Relaxed structures: amorphous Zn56Ga37W7 oxide

A learned potential made each cell by melting and quenching, and DFT then relaxed it at 0 K.

A cell of the glass, with its volume free (Ga16O57W3Zn24), relaxed in r2SCAN+rVV10:
100
Lattice="10.6067 0 0 0 10.6067 0 0 0 10.6067" pbc="T T T"
Zn 9.087 10.452 0.008
Zn 8.258 4.849 0.418
O 6.736 3.553 0.53
O 0.627 7.07 0.574
O 9.369 1.712 0.659
Zn 2.039 5.789 0.724
Zn 3.822 0.48 0.779
Zn 1.401 8.826 1.002
O 3.674 2.384 1.094
O 5.887 0.413 1.232
Zn 4.293 7.912 1.246
O 6.261 8.015 1.402
O 3.135 9.51 1.429
Zn 9.509 7.361 1.457
O 0.828 2.833 1.628
O 8.651 9.409 1.721
Zn 5.823 2.382 1.778
O 9.108 4.168 2.11
Ga 6.84 9.733 2.098
Ga 2.54 3.174 2.296
O 2.798 4.994 2.318
W 9.379 2.282 2.39
O 7.717 1.899 2.87
O 0.851 8.622 2.914
O 8.616 6.653 3.027
Ga 6.827 7.119 3.019
O 3.797 7.579 3.106
O 10.249 0.794 3.155
O 5.819 5.657 3.422
Zn 2.844 9.196 3.436
Zn 9.7 9.574 3.355
O 4.899 2.766 3.479
Ga 3.969 5.816 3.482
Ga 9.296 5.015 3.815
O 6.819 8.878 3.823
O 2.351 2.742 4.129
O 10.055 3.109 4.164
Zn 6.244 3.855 4.217
Zn 0.88 1.523 4.438
O 0.348 5.693 4.391
Ga 0.645 7.484 4.357
O 5.359 0.279 4.456
O 2.621 0.106 4.597
Ga 3.924 1.591 4.613
O 7.917 4.491 4.982
O 9.871 8.55 4.997
Zn 1.647 4.414 5.052
O 3.421 5.355 5.195
O 1.922 8.154 5.524
Zn 8.787 2.648 5.622
W 5.987 9.589 5.57
O 4.764 8.353 5.654
Ga 1.58 9.912 6.045
O 0.481 0.813 6.188
O 7.65 1.218 6.199
O 5.869 3.71 6.217
Zn 3.414 7.046 6.162
O 7.543 8.992 6.433
O 4.104 1.901 6.479
Ga 9.122 7.976 6.561
Ga 6.979 5.218 6.658
Zn 3.988 3.99 6.769
Ga 6.058 1.906 6.884
O 8.544 6.286 6.857
O 1.962 3.932 6.981
O 5.525 10.502 7.12
O 9.746 3.402 7.157
O 5.512 6.249 7.269
Zn 0.781 2.38 7.354
Zn 8.308 10.36 7.7
Zn 3.701 0.389 7.806
O 2.11 9.962 7.819
O 9.951 8.875 7.922
O 3.052 6.483 7.994
Ga 9.382 5.011 8.103
O 0.229 6.127 8.241
O 7.546 4.442 8.292
Ga 1.78 5.196 8.355
O 9.547 0.847 8.672
O 6.608 2.067 8.7
Zn 8.585 2.506 8.688
O 4.393 4.1 8.785
Ga 0.611 10.597 8.773
W 4.743 6.639 8.979
O 5.246 8.328 9.12
O 1.364 1.803 9.22
Ga 6.124 3.849 9.436
Zn 10.347 7.642 9.433
O 4.211 0.93 9.537
O 7.54 9.799 9.567
Zn 6.082 0.417 9.731
Zn 3.299 2.753 9.75
O 9.595 3.932 9.785
O 6.056 5.857 9.933
O 1.848 4.311 9.998
Zn 7.152 7.964 10.126
O 0.274 9.656 10.323
Ga 0.467 2.994 10.42
O 8.624 6.747 10.395
O 3.576 6.717 10.51

A cell of the glass, with its volume free (Ga16O57W3Zn24), relaxed in r2SCAN+rVV10:
100
Lattice="10.6751 0 0 0 10.6751 0 0 0 10.6751" pbc="T T T"
O 4.962 4.287 0.074
Zn 6.034 5.896 0.101
O 0.394 3.341 0.364
O 3.263 2.144 0.473
O 6.475 1.446 0.593
W 0.619 7.857 0.645
O 6.641 9.149 0.737
O 2.463 5.183 0.855
Ga 4.685 1.062 1.042
Zn 1.366 1.73 0.965
Zn 3.584 6.803 0.985
Zn 7.864 10.647 0.962
O 7.723 4.903 1.075
O 10.627 6.256 1.133
O 2.318 8.324 1.23
Zn 6.735 3.294 1.341
Ga 3.647 3.746 1.4
O 5.292 6.675 1.793
O 10.512 8.828 1.912
Ga 6.315 8.11 2.228
O 5.036 2.893 2.369
Zn 8.73 5.811 2.358
Zn 1.093 4.984 2.457
O 4.283 10.645 2.48
O 1.136 0.775 2.606
Zn 2.417 10.092 2.641
O 8.034 7.566 2.808
O 8.471 10.425 2.765
O 2.421 3.664 2.935
O 7.546 2.834 3.28
Ga 9.359 8.903 3.355
O 9.893 4.947 3.674
O 1.458 6.507 3.738
Ga 8.015 1.08 3.89
O 5.934 8.828 3.868
Ga 5.708 2.661 4.056
Zn 2.96 7.49 4.187
Zn 0.461 1.202 4.304
Ga 4.88 10.288 4.261
O 6.311 0.914 4.531
O 3.023 9.381 4.483
Zn 8.725 3.697 4.628
O 4.538 6.603 4.647
Ga 2.704 3.191 4.654
O 10.495 9.904 4.696
Ga 0.02 6.211 4.834
O 9.504 7.626 4.832
Zn 7.249 7.899 4.927
O 9.353 1.75 4.959
O 4.102 2.004 4.975
O 5.885 4.25 5.09
O 1.287 2.478 5.539
O 3.408 4.457 5.843
O 8.083 9.511 5.825
W 5.04 5.561 6.029
O 4.777 10.335 6.24
W 9.944 9.116 6.299
O 6.532 6.829 6.371
Zn 2.863 9.392 6.412
O 8.207 3.979 6.479
O 0.332 5.557 6.523
O 0.853 8.251 6.646
Ga 4.313 1.413 6.743
Zn 9.227 1.564 6.885
Zn 6.66 10.348 6.88
Zn 2.139 5.265 7.043
O 3.582 6.632 7.136
O 7.426 1.342 7.507
Zn 1.484 2.468 7.519
Zn 9.789 4.343 7.477
O 9.104 7.777 7.476
O 10.135 10.496 7.472
Ga 6.855 3.376 7.637
O 2.755 1.056 7.676
O 5.542 4.859 7.743
O 5.2 2.386 8.017
Ga 7.324 7.451 7.983
O 10.362 2.557 8.085
Zn 0.064 6.999 8.274
O 2.837 9.157 8.283
O 6.509 9.079 8.39
O 2.31 4.066 8.625
Ga 3.203 7.435 8.736
Zn 4.248 3.788 9.04
O 10.266 5.268 9.168
Ga 2.836 0.067 9.268
O 7.819 3.373 9.291
Zn 7.146 1.438 9.438
Zn 10.348 10.445 9.443
O 7.345 6.516 9.506
O 1.657 6.799 9.603
Zn 9.681 2.571 9.938
O 10.405 8.51 9.892
Zn 8.544 5.104 10.012
O 4.544 7.464 9.98
Ga 5.533 9.055 9.95
Ga 1.241 4.746 10.064
O 1.324 0.29 10.232
O 8.924 0.762 10.235
O 4.445 10.551 10.172

A cell of the glass, with its volume free (Ga16O57W3Zn24), relaxed in r2SCAN+rVV10:
100
Lattice="10.6481 0 0 0 10.6481 0 0 0 10.6481" pbc="T T T"
Ga 0.16 5.447 0
O 7.443 1.304 0.248
O 9.911 0.207 0.319
O 5.737 6.155 0.438
Ga 5.588 4.325 0.607
O 4.203 0.846 0.757
Ga 3.024 2.23 0.798
Ga 2.231 7.555 0.822
Zn 1.084 10.497 0.793
Zn 3.916 9.678 0.983
O 7.312 3.889 1.198
O 7.882 8.328 1.31
Ga 10.57 2.691 1.361
O 3.956 3.762 1.452
O 1.452 1.681 1.591
O 0.124 4.561 1.687
Ga 7.549 2.157 1.893
Zn 6.16 7.301 1.946
O 2.064 9.148 1.868
Zn 8.746 5.257 1.972
O 2.723 6.47 2.215
O 5.02 8.908 2.396
O 9.258 2.189 2.542
O 10.086 7.035 2.617
O 10.038 9.646 2.729
O 6.197 1.467 2.85
Ga 3.649 4.881 2.893
W 8.826 8.36 2.927
O 7.651 6.466 3.061
O 5.129 5.941 3.31
Ga 5.759 10.372 3.313
Zn 3.814 7.605 3.381
Zn 0.627 5.719 3.567
Zn 1.05 8.981 3.561
O 7.417 9.649 3.567
O 2.245 4.696 4.08
O 7.349 3.727 4.219
Ga 6.69 5.427 4.288
Zn 9.155 2.823 4.381
O 4.387 3.604 4.436
Zn 5.937 2.373 4.608
O 10.109 4.49 4.633
O 4.831 0.412 4.776
O 8.83 8.206 4.847
O 0.923 7.413 4.899
O 3.889 8.125 5.131
O 1.321 10.206 5.053
Zn 3.046 0.265 5.249
Zn 8.117 10.104 5.402
O 9.302 1.05 5.516
O 2.262 2.131 5.561
W 2.957 3.736 5.625
O 6.548 6.18 5.987
Ga 10.126 7.748 6.04
Zn 5.442 7.815 6.128
Zn 2.264 8.412 6.058
Ga 0.182 0.322 6.37
O 6.608 1.895 6.391
Ga 10.455 4.72 6.396
O 6.653 9.419 6.48
O 1.691 4.822 6.578
Zn 5.38 0.253 6.756
Zn 8.39 2.231 6.994
O 9.488 6.245 7.005
O 10.244 9.296 7.037
O 4.09 3.744 7.064
O 3.188 10.048 7.128
O 9.914 3.315 7.39
Ga 7.645 5.798 7.441
O 0.897 1.263 7.796
Zn 5.806 2.944 7.838
O 1.788 7.764 7.862
O 4.776 8.04 8.079
O 7.436 4.109 8.158
O 4.731 1.17 8.327
Zn 2.012 5.941 8.279
Zn 6.693 8.837 8.278
O 8.66 0.836 8.418
Zn 2.72 0.865 8.446
Ga 3.15 8.86 8.639
Ga 0.451 2.807 8.808
O 6.992 6.93 8.782
Zn 0.335 8.801 8.897
Zn 3.59 3.757 9.055
O 0.884 4.659 9.164
O 3.671 5.616 9.192
O 9.068 8.888 9.437
Ga 5.015 6.812 9.492
O 2.338 2.464 9.689
O 1.86 9.927 9.658
O 5.363 3.219 9.826
Zn 8.261 3.873 9.899
O 6.675 9.878 9.857
W 8.46 10.624 9.938
Zn 5.591 1.093 10.059
O 9.903 2.838 10.269
Zn 8.244 7.345 10.275
O 3.732 8.122 10.422
O 0.792 7.176 10.453
O 8.959 5.629 10.614

A cell of the glass, with its volume free (Ga16O57W3Zn24), relaxed in r2SCAN+rVV10:
100
Lattice="10.6701 0 0 0 10.6701 0 0 0 10.6701" pbc="T T T"
Ga 2.891 5.998 0.135
Ga 10.249 5.705 0.258
O 4.154 7.338 0.336
Ga 3.911 2.958 0.573
Ga 0.728 2.798 0.921
Zn 8.423 2.821 0.863
O 1.294 6.539 0.86
O 10.654 10.006 0.913
O 5.191 1.733 1.034
O 3.973 4.751 1
Zn 0.886 8.367 1.339
Zn 1.7 0.381 1.363
O 7.502 0.917 1.445
O 8.237 8.921 1.366
Zn 4.283 9.15 1.354
O 2.476 2.256 1.501
O 9.953 1.876 1.623
O 6.834 6.108 1.754
Ga 9.096 10.613 1.835
O 2.525 9.39 1.922
O 9.829 6.008 2.088
Zn 4.816 6.284 2.119
O 7.028 3.356 2.236
Ga 7.337 7.773 2.42
O 0.921 4.063 2.513
O 5.477 8.239 2.704
W 5.967 1.885 2.775
W 0.709 5.777 3.094
O 2.517 6.156 3.192
O 5.371 0.187 3.274
O 0.521 7.881 3.323
Zn 2.511 2.477 3.423
Zn 6.9 4.915 3.372
O 1.587 0.765 3.513
O 4.6 2.793 3.507
O 9.337 10.409 3.664
Zn 1.994 9.333 3.884
O 8.265 7.631 4.031
O 5.229 5.777 4.056
O 7.187 1.734 4.242
Ga 5.079 9.312 4.172
Ga 9.809 8.659 4.345
Ga 0.06 0.687 4.505
Zn 3.429 5.134 4.574
O 0.09 5.441 4.769
Zn 8.559 2.815 5.041
O 3.481 9.158 5.041
O 2.468 3.532 5.059
O 7.812 4.584 5.074
O 10.36 2.31 5.299
Zn 8.882 6.166 5.283
O 0.471 9.7 5.308
Ga 5.295 6.837 5.637
O 5.992 8.576 5.607
Zn 6.5 1.027 5.899
Ga 0.913 3.435 6.134
Zn 3.782 2.534 6.196
O 3.631 6.242 6.156
O 9.395 7.782 6.365
O 4.724 0.91 6.499
Zn 7.713 8.729 6.466
O 5.182 3.871 6.748
O 6.639 6.207 6.701
O 7.833 10.606 6.762
O 7.604 2.649 6.9
Zn 3.856 9.742 6.85
Zn 0.291 9.046 7.134
W 6.996 4.447 7.202
O 1.993 2.327 7.308
O 0.478 4.492 7.578
O 1.219 7.486 7.636
O 8.675 5.032 7.689
Ga 2.915 6.953 7.67
Zn 10.287 6.394 7.869
O 4.338 8.103 8.011
O 0.077 10.626 8.097
Ga 7.991 1.023 8.25
Ga 1.624 0.867 8.449
O 3.134 10.542 8.467
Zn 4.562 1.131 8.632
Zn 4.556 4.383 8.591
Zn 1.89 3.755 8.832
Zn 9.665 3.758 8.882
O 6.446 4.502 8.979
O 3.029 5.555 8.969
O 6.348 1.358 9.129
O 9.099 2.03 9.343
O 3.679 2.853 9.406
O 6.879 7.334 9.627
Ga 5.235 8.084 9.618
O 8.222 10.221 9.633
O 9.817 7.007 9.694
Zn 10.102 0.356 9.928
Zn 8.492 8.348 10.115
O 1.176 1.424 10.185
O 0.698 4.195 10.352
Zn 7.232 5.657 10.496
O 5.306 9.726 10.517
Ga 6.686 0.249 10.586
O 8.774 4.51 10.614

A cell of the glass, with its volume free (Ga16O58W3Zn25), relaxed in r2SCAN+rVV10:
102
Lattice="10.7461 0 0 0 10.7461 0 0 0 10.7461" pbc="T T T"
O 10.642 0.227 0.11
Zn 5.893 6.346 0.308
O 1.597 7.91 0.427
Ga 0.303 1.942 0.622
O 7.352 1.377 0.718
Zn 3.43 8.677 0.658
Ga 8.345 2.983 0.855
O 4.969 4.479 0.988
O 9.986 6.101 1.042
Ga 8.596 7.297 1.102
Zn 0.312 9.337 1.053
O 6.313 9.683 1.148
Zn 5.23 0.617 1.4
O 9.251 8.916 1.46
O 3.537 10.372 1.499
Zn 8.252 10.555 1.502
O 4.413 7.234 1.557
Zn 0.943 6.576 1.842
O 1.683 2.029 1.974
O 7.061 6.689 1.962
O 9.738 2.386 2.086
Ga 3.975 5.534 2.134
O 2.201 5.063 2.19
O 7.651 3.935 2.344
Zn 5.756 3.331 2.367
Zn 5.882 8.271 2.477
Ga 2.343 0.403 2.611
O 1.007 9.912 2.789
O 5.263 1.681 3.097
Ga 1.587 3.508 3.069
O 8.217 0.172 3.373
O 5.205 5.148 3.537
Ga 7.122 5.576 3.503
Ga 9.17 3.264 3.638
O 0.569 7.05 3.633
Zn 6.499 0.391 3.988
O 0.137 4.044 4.055
O 5.669 9.196 4.112
O 3.014 3.194 4.214
Ga 1.049 8.713 4.164
O 3.157 0.419 4.3
O 7.586 7.015 4.595
O 8.085 4.43 4.717
O 2.782 8.356 4.812
Zn 9.242 10.333 4.783
Zn 0.783 5.677 4.942
Ga 4.122 9.689 4.981
O 0.818 1.443 5.182
W 3.973 1.984 5.231
O 9.023 2.063 5.236
Zn 4.374 4.992 5.274
O 10.667 9.301 5.491
O 5.29 0.623 5.567
O 5.279 3.233 5.62
Zn 6.879 8.472 5.619
O 2.518 5.611 6.006
Zn 8.421 6.03 6.018
Zn 7.245 3.22 6.07
O 7.753 10.172 6.166
O 4.906 6.51 6.328
W 10.517 2.119 6.387
Ga 3.266 7.387 6.382
O 10.364 6.31 6.47
O 4.4 9.051 6.722
O 3.116 1.857 6.751
O 0.969 3.475 6.986
Zn 0.288 8.165 6.983
Zn 6.34 0.459 7.219
O 7.098 4.95 7.224
O 9.355 3.579 7.268
O 7.357 7.652 7.43
O 10.243 0.805 7.611
Zn 2.554 4.466 7.626
Ga 10.582 4.938 7.72
O 7.12 2.215 7.82
Ga 6.039 6.381 7.762
O 2.179 8.035 7.808
Zn 8.729 9.95 7.786
Ga 3.722 9.603 8.325
O 4.699 0.559 8.431
Ga 8.009 3.955 8.525
O 3.84 3.433 8.603
O 10.108 8.815 8.586
Zn 8.721 7.378 8.81
O 2.354 10.738 8.872
O 1.214 5.336 8.998
O 9.21 5.51 8.967
O 7.228 10.325 9.008
Zn 0.443 10.553 9.081
W 3.365 1.72 9.22
O 5.201 5.941 9.306
Zn 1.637 7.162 9.436
Zn 6.986 1.467 9.6
O 4.57 8.762 9.745
O 1.768 2.172 9.949
Zn 5.227 4.055 9.861
O 7.175 3.684 10.139
Ga 6.371 9.137 10.116
O 7.455 7.583 10.304
O 9.878 3.1 10.408
Zn 10.453 4.916 10.411
O 4.388 1.798 10.679

A cell of the glass, with its volume free (Ga16O57W3Zn24), relaxed in r2SCAN+rVV10:
100
Lattice="10.83 0 0 0 10.83 0 0 0 10.83" pbc="T T T"
Zn 5.011 2.724 0.299
O 3.998 10.23 0.311
O 6.589 1.448 0.522
Ga 8.123 8.167 0.47
W 0.28 1.042 0.936
Zn 5.389 6.013 0.91
O 7.429 6.496 0.964
O 6.017 4.185 1.054
Ga 7.83 4.646 1.053
O 10.057 7.566 1.142
O 2.151 7.151 1.211
Ga 1.888 5.28 1.556
O 5.059 7.772 1.742
O 3.532 4.511 1.799
O 3.963 1.925 1.894
O 0.457 2.501 1.943
O 10.72 10.352 1.89
Ga 3.937 0.064 2.046
Zn 0.723 8.461 2.039
Ga 6.761 1.199 2.344
O 8.064 8.829 2.305
Zn 9.065 6.76 2.594
Zn 3.356 7.91 2.565
O 8.752 4.719 2.656
Ga 6.262 8.781 2.701
O 2.728 9.741 2.826
O 5.665 10.547 2.767
W 4.463 3.506 3.134
Zn 10.417 3.776 3.076
O 0.921 5.214 3.082
Zn 9.118 10.281 3.131
O 8.401 1.247 3.152
O 5.992 2.521 3.394
O 5.194 5.04 3.817
O 0.735 8.054 4.006
O 3.186 6.902 4.268
O 3.333 3.026 4.388
O 6.139 7.986 4.37
Ga 1.414 6.329 4.472
O 9.236 6.755 4.496
Zn 8.454 5.096 4.728
Zn 2.023 9.51 4.679
Zn 8.258 2.358 4.815
Ga 4.943 6.619 4.785
O 9.93 3.579 4.925
O 9.232 9.691 4.938
O 1.305 0.359 5.183
Ga 10.065 8.108 5.449
O 7.249 3.939 5.49
Zn 7.366 8.773 5.636
Zn 2.568 1.655 5.743
Zn 10.403 0.253 5.897
O 3.608 9.299 5.908
O 0.904 5.489 6.071
O 8.948 1.395 6.331
Ga 0.02 3.702 6.488
O 5.457 6.275 6.485
O 6.27 10.192 6.489
O 0.739 8.234 6.612
O 4.238 1.117 6.676
O 1.619 2.908 6.883
Ga 6.246 4.544 6.878
O 8.666 8.063 6.881
Zn 7.31 0.895 7.136
W 4.533 10.063 7.209
O 4.568 3.891 7.322
Zn 2.752 4.306 7.37
Ga 0.994 6.695 7.589
O 10.576 10.585 7.894
O 6.729 2.587 7.957
Ga 4.898 2.231 8.089
Zn 1.279 9.522 8.106
O 9.998 3.322 8.152
O 2.67 6.047 8.17
Zn 8.46 6.636 8.191
Zn 4.658 6.681 8.158
O 7.175 5.292 8.322
Zn 9.027 9.452 8.264
O 2.897 10.467 8.316
O 4.866 8.649 8.351
Zn 9.767 1.408 8.474
O 10.38 6.034 8.558
O 8.101 0.231 8.844
O 5.289 0.373 8.88
Zn 8.033 3.633 8.916
O 1.365 7.961 9.356
O 8.847 8.065 9.601
O 3.839 2.369 9.654
Zn 10.623 4.414 9.72
Ga 3.408 0.552 9.844
Ga 6.742 0.134 10.063
Ga 2.483 6.639 10.086
O 4.359 6.692 10.148
Zn 10.561 7.29 10.157
Zn 4.892 8.604 10.534
O 9.863 1.337 10.58
O 8.912 4.044 10.565
O 1.388 5.099 10.613
O 1.735 0.785 10.8
O 6.695 9.294 10.825
